Relaxed structures: P-3m1 CaMg2Bi2(0001) on I41/a BaMoO4(001)

5 cells of CaMg2Bi2(0001) on 3 of BaMoO4(001), with [1-100] along [110]; the film is strained by +0.2% and −3.6% in the plane and +1.2% along its normal. The learned potential PET-MAD placed the film on the substrate, for up to three pairs of terminations. DFT then relaxed up to 6 Å on each side of the interface, with the rest of the substrate held and the rest of the film rigid, and the same atoms of each slab alone.

The interface (18 Ba, 30 Bi, 15 Ca, 30 Mg, 18 Mo and 72 O atoms), relaxed in r2SCAN+rVV10:
183
Lattice="5.5882 5.5882 0 -11.1764 5.5882 0 0 0 53.76" pbc="T T F"
O -1.234 2.029 6.587
O -4.369 3.564 6.586
O 1.219 3.564 6.586
O -6.822 7.617 6.587
O -1.234 7.617 6.587
O -4.369 9.152 6.586
Ba -8.383 5.587 7.522
Ba -2.795 5.587 7.522
Ba 2.793 5.587 7.522
Mo -0.004 2.792 7.578
Mo -5.592 8.38 7.578
Mo -0.004 8.38 7.578
O 0.779 1.482 8.516
O -6.371 4.098 8.525
O -0.783 4.098 8.525
O -4.809 7.07 8.516
O 0.779 7.07 8.516
O -6.371 9.687 8.525
O -2.094 1.492 9.687
O -3.495 4.094 9.688
O 2.093 4.094 9.688
O -7.682 7.08 9.687
O -2.094 7.08 9.687
O -3.496 9.682 9.688
Ba -0.001 0.001 10.667
Mo -2.794 2.794 10.67
Mo 2.795 2.794 10.67
Ba -5.589 5.589 10.667
Ba -0.001 5.589 10.667
Mo -2.794 8.382 10.67
O -4.093 2.102 11.661
O 1.496 2.102 11.661
O -1.495 3.486 11.661
O -4.093 7.69 11.661
O -7.084 9.074 11.661
O -1.495 9.074 11.661
O -9.681 4.896 12.832
O -4.093 4.896 12.832
O 1.495 4.896 12.832
O -7.084 6.28 12.832
O -1.495 6.28 12.832
O 4.093 6.28 12.832
Ba -5.588 2.794 13.824
Ba 0 2.794 13.824
Mo -8.382 5.588 13.824
Mo -2.794 5.588 13.824
Mo 2.794 5.588 13.824
Ba -5.588 8.382 13.824
O -7.69 4.29 14.817
O -2.102 4.29 14.817
O 3.486 4.29 14.817
O -9.074 6.887 14.817
O -3.486 6.887 14.817
O 2.102 6.887 14.817
O -0.692 1.299 15.988
O -4.896 4.29 15.988
O 0.692 4.29 15.988
O -6.28 6.887 15.988
O -0.692 6.887 15.988
O -4.896 9.878 15.988
Mo 0 0 16.981
Ba -2.794 2.794 16.981
Ba 2.794 2.794 16.981
Mo -5.588 5.588 16.981
Mo 0 5.588 16.981
Ba -2.794 8.382 16.981
O -6.887 4.896 17.973
O -1.299 4.896 17.973
O 4.29 4.896 17.973
O -9.878 6.28 17.973
O -4.29 6.28 17.973
O 1.299 6.28 17.973
O -1.299 2.102 19.145
O -4.29 3.486 19.145
O 1.299 3.486 19.145
O -6.887 7.69 19.145
O -1.299 7.69 19.145
O -4.29 9.074 19.145
Mo -5.589 2.811 20.12
Mo 0.002 2.781 20.146
Ba 2.795 5.575 20.131
Mo -5.588 8.376 20.131
Ba -8.373 5.584 20.178
Ba -2.79 5.622 20.162
O 0.689 1.456 21.12
O -0.769 4.043 21.123
O -6.286 4.123 21.071
O -4.889 7.064 21.072
O 0.647 7.074 21.114
O -6.22 9.7 21.146
O -3.565 3.964 22.126
O 1.787 3.937 22.154
O -7.454 7.31 22.238
O -2.036 1.4 22.311
O -2.484 6.838 22.699
O -3.137 9.813 22.697
Mo -2.732 2.795 23.163
Mo 2.738 2.855 23.176
Ba -5.547 5.534 23.278
Ba -0.097 5.782 23.269
Ba -5.496 11.05 23.343
Mo -2.77 8.348 23.646
O -1.48 3.635 24.125
O -0.961 8.535 24.052
O 3.642 3.978 24.238
O -4.467 7.848 24.229
O 1.767 1.816 24.256
O -3.953 2.175 24.259
Mg -5.451 2.732 25.716
Mg -1.393 3.801 26.139
Mg 3.172 4.756 26.113
Mg -9.158 6.556 26.122
Mg -4.726 7.537 26.175
Bi -2.676 9.382 26.633
Bi -3.945 4.832 26.849
Bi 0.57 5.713 26.894
Bi -0.656 1.213 26.981
Bi -7.21 7.986 27.405
Ca -2.021 6.564 28.778
Ca -3.203 2.074 28.854
Ca 1.244 3.195 28.941
Ca -6.403 5.354 28.911
Ca -5.352 9.97 28.939
Bi -1.304 3.956 30.754
Bi 3.181 5.072 30.779
Bi -9.078 6.18 30.777
Bi -4.607 7.305 30.758
Bi -0.17 8.398 30.755
Mg -0.506 1.367 31.79
Mg -3.858 4.72 31.79
Mg 0.612 5.838 31.79
Mg -7.211 8.073 31.79
Mg -2.741 9.191 31.79
Mg -1.288 3.929 33.742
Mg 3.183 5.046 33.742
Mg -9.111 6.164 33.742
Mg -4.641 7.282 33.742
Mg -0.17 8.399 33.742
Bi -0.521 1.346 34.764
Bi -3.874 4.699 34.764
Bi 0.596 5.816 34.764
Bi -7.227 8.051 34.764
Bi -2.757 9.169 34.764
Ca -3.133 2.089 36.639
Ca 1.338 3.207 36.639
Ca -6.485 5.442 36.639
Ca -2.015 6.56 36.639
Ca -5.368 9.912 36.639
Bi -1.272 3.951 38.512
Bi 3.198 5.068 38.512
Bi -9.096 6.186 38.512
Bi -4.625 7.304 38.512
Bi -0.155 8.421 38.512
Mg -0.506 1.367 39.534
Mg -3.858 4.72 39.534
Mg 0.612 5.838 39.534
Mg -7.211 8.073 39.534
Mg -2.741 9.191 39.534
Mg -1.288 3.929 41.486
Mg 3.183 5.046 41.486
Mg -9.111 6.164 41.486
Mg -4.641 7.282 41.486
Mg -0.17 8.399 41.486
Bi -0.521 1.346 42.508
Bi -3.874 4.699 42.508
Bi 0.596 5.816 42.508
Bi -7.227 8.051 42.508
Bi -2.757 9.169 42.508
Ca -3.118 2.098 44.392
Ca 1.353 3.215 44.392
Ca -6.471 5.45 44.392
Ca -2 6.568 44.392
Ca -5.353 9.921 44.392
Bi -1.261 3.958 46.382
Bi 3.209 5.076 46.382
Bi -9.085 6.194 46.382
Bi -4.614 7.311 46.382
Bi -0.144 8.429 46.382
Mg -0.491 1.38 47.075
Mg -3.844 4.733 47.075
Mg 0.626 5.851 47.075
Mg -7.197 8.086 47.075
Mg -2.727 9.204 47.075

The strained slab of P-3m1 CaMg2Bi2(0001) alone (30 Bi, 15 Ca and 30 Mg atoms), relaxed in r2SCAN+rVV10:
75
Lattice="5.5882 5.5882 0 -11.1764 5.5882 0 0 0 34.56" pbc="T T F"
Mg -1.306 3.974 6.843
Mg 3.164 5.089 6.845
Mg -9.13 6.208 6.841
Mg -4.661 7.325 6.843
Mg -0.188 8.443 6.844
Bi -0.532 1.392 7.539
Bi -3.885 4.746 7.543
Bi 0.586 5.862 7.546
Bi -7.239 8.097 7.544
Bi -2.767 9.216 7.535
Ca -3.142 2.127 9.528
Ca 1.328 3.242 9.527
Ca -6.497 5.479 9.527
Ca -2.026 6.598 9.527
Ca -5.376 9.949 9.527
Bi -5.742 2.882 11.408
Bi -1.271 4 11.408
Bi 3.199 5.117 11.408
Bi -9.095 6.235 11.408
Bi -4.625 7.353 11.408
Mg -0.501 1.42 12.433
Mg -3.854 4.773 12.433
Mg 0.617 5.891 12.433
Mg -7.206 8.126 12.433
Mg -2.736 9.244 12.433
Mg -1.283 3.982 14.386
Mg 3.188 5.1 14.386
Mg -9.107 6.217 14.386
Mg -4.636 7.335 14.386
Mg -0.165 8.453 14.386
Bi -0.516 1.399 15.407
Bi -3.869 4.752 15.407
Bi 0.601 5.869 15.407
Bi -7.222 8.105 15.407
Bi -2.752 9.222 15.407
Ca -3.128 2.142 17.282
Ca 1.343 3.26 17.282
Ca -6.48 5.495 17.282
Ca -2.01 6.613 17.282
Ca -5.363 9.966 17.282
Bi -5.738 2.886 19.155
Bi -1.267 4.004 19.155
Bi 3.203 5.122 19.155
Bi -9.091 6.239 19.155
Bi -4.62 7.357 19.155
Mg -0.501 1.42 20.177
Mg -3.854 4.773 20.177
Mg 0.617 5.891 20.177
Mg -7.206 8.126 20.177
Mg -2.736 9.244 20.177
Mg -1.283 3.982 22.13
Mg 3.188 5.1 22.13
Mg -9.107 6.217 22.13
Mg -4.636 7.335 22.13
Mg -0.165 8.453 22.13
Bi -0.516 1.399 23.152
Bi -3.869 4.752 23.152
Bi 0.601 5.869 23.152
Bi -7.222 8.105 23.152
Bi -2.752 9.222 23.152
Ca -3.113 2.151 25.036
Ca 1.358 3.268 25.036
Ca -6.466 5.504 25.036
Ca -1.995 6.621 25.036
Ca -5.348 9.974 25.036
Bi -5.727 2.894 27.025
Bi -1.256 4.011 27.025
Bi 3.214 5.129 27.025
Bi -9.08 6.247 27.025
Bi -4.609 7.364 27.025
Mg -0.486 1.434 27.719
Mg -3.839 4.787 27.719
Mg 0.631 5.904 27.719
Mg -7.192 8.139 27.719
Mg -2.722 9.257 27.719
